Relaxed point defects in Sc10RuPd6RhHgCu (P4mm)

Each is one defect in a periodic cell, named by the atoms that it adds and removes. Nearby atoms may have rearranged, and its site needn't be the most stable one. Unless it was free, the lattice is the bulk crystal's, which may come from another functional.

One interstitial H atom (Cu4HHg4Pd24Rh4Ru4Sc40), relaxed in r2SCAN with the lattice free:
81
Lattice="0 -6.5476 0 6.6143 6.5476 0 -16.5357 -16.369 32.9349" pbc="T T T"
Ru 1.655 -1.636 1.511
Ru 1.655 1.638 1.512
Ru 4.962 1.638 1.512
Ru 4.962 4.912 1.511
Sc 0.001 -3.272 3.025
Sc 0.001 0.001 3.025
Sc 3.309 0.001 3.025
Sc 3.309 3.275 3.025
Pd -1.652 -4.91 4.74
Pd -1.652 -1.636 4.738
Pd 1.655 -1.636 4.738
Pd 1.655 1.638 4.74
Sc 0.001 -3.272 6.337
Sc 0.001 0.001 6.337
Sc 3.309 0.001 6.336
Sc 3.309 3.275 6.336
Pd -1.652 -4.91 7.946
Pd -1.652 -1.636 7.944
Pd 1.655 -1.636 7.944
Pd 1.655 1.638 7.946
Sc -3.306 -6.546 9.623
Sc -3.306 -3.273 9.623
Sc 0.001 -3.273 9.622
Sc 0.001 0.001 9.622
Rh -4.959 -8.183 11.176
Rh -4.959 -4.91 11.18
Rh -1.652 -4.91 11.18
Rh -1.652 -1.636 11.176
Sc -3.306 -9.818 12.74
Sc -3.306 -6.548 12.74
Sc 0.001 -3.271 12.74
Sc 0.001 -0.001 12.74
Hg -4.961 -8.183 14.694
Hg -4.959 -4.91 14.684
Hg -1.653 -4.91 14.684
Hg -1.651 -1.636 14.694
Sc -6.613 -13.09 16.602
Sc -6.613 -9.824 16.602
Sc -3.306 -9.819 16.6
Sc -3.306 -6.548 16.6
Pd -8.278 -11.457 18.227
Pd -8.257 -8.183 18.217
Pd -4.968 -8.183 18.217
Pd -4.948 -4.91 18.227
Sc -9.92 -16.363 19.868
Sc -9.92 -13.1 19.868
Sc -6.613 -13.087 19.867
Sc -6.613 -9.828 19.867
Pd -8.281 -11.457 21.501
Pd -8.241 -8.183 21.478
Pd -4.984 -8.183 21.478
Pd -4.944 -4.91 21.501
Sc -9.92 -16.332 23.148
Sc -9.92 -13.131 23.148
Sc -6.613 -13.088 23.147
Sc -6.613 -9.826 23.147
Cu -11.695 -14.731 24.735
Cu -11.416 -11.457 24.721
Cu -8.425 -11.457 24.721
H -6.613 -11.457 24.743
Cu -8.146 -8.183 24.735
Sc -9.92 -16.337 26.328
Sc -9.92 -13.125 26.328
Sc -6.613 -13.089 26.332
Sc -6.613 -9.826 26.332
Pd -11.595 -14.731 28.007
Pd -11.562 -11.457 27.996
Pd -8.278 -11.457 27.996
Pd -8.245 -8.183 28.007
Sc -13.227 -19.636 29.605
Sc -13.227 -16.374 29.605
Sc -9.92 -16.363 29.603
Sc -9.92 -13.099 29.603
Pd -14.886 -18.005 31.224
Pd -14.877 -14.731 31.225
Pd -11.577 -14.731 31.225
Pd -11.568 -11.457 31.224
Sc -13.227 -16.369 32.923
Sc -9.92 -16.367 32.923
Sc -13.227 -13.093 32.923
Sc -9.92 -13.095 32.923
